Relaxed crystal structures

CdHfN2 (R-3m), relaxed in r2SCAN:
{"group": "R-3m", "cell": {"a": 3.286, "c": 16.265}, "sites": [["Cd", "3a", 0, 0, 0], ["Hf", "3b", 0, 0, 0.5], ["N", "6c", 0, 0, 0.2369]]}

CaSn2N2 (R-3m), relaxed in r2SCAN:
{"group": "R-3m", "cell": {"a": 3.354, "c": 29.174}, "sites": [["Ca", "3a", 0, 0, 0], ["Sn", "6c", 0, 0, 0.2384], ["N", "6c", 0, 0, 0.3858]]}

AgThNTe (P4/nmm), relaxed in r2SCANh:
{"group": "P4/nmm", "origin": 2, "cell": {"a": 4.176, "c": 10.158}, "sites": [["Th", "2c", 0.25, 0.25, 0.1095], ["Ag", "2b", 0.75, 0.25, 0.5], ["Te", "2c", 0.25, 0.25, 0.6984], ["N", "2a", 0.75, 0.25, 0]]}

CuTaN2 (R-3m), relaxed in r2SCANh:
{"group": "R-3m", "cell": {"a": 3.137, "c": 17.37}, "sites": [["Cu", "3a", 0, 0, 0], ["Ta", "3b", 0, 0, 0.5], ["N", "6c", 0, 0, 0.1065]]}

YInN2 (R-3m), relaxed in r2SCAN:
{"group": "R-3m", "cell": {"a": 3.418, "c": 16.111}, "sites": [["Y", "3a", 0, 0, 0], ["In", "3b", 0, 0, 0.5], ["N", "6c", 0, 0, 0.2491]]}

CaSnN2 (Fd-3m), relaxed in r2SCAN:
{"group": "Fd-3m", "origin": 2, "cell": {"a": 9.415}, "sites": [["Ca", "16c", 0, 0, 0], ["Sn", "16d", 0.5, 0.5, 0.5], ["N", "32e", 0.2601, 0.2601, 0.2601]]}
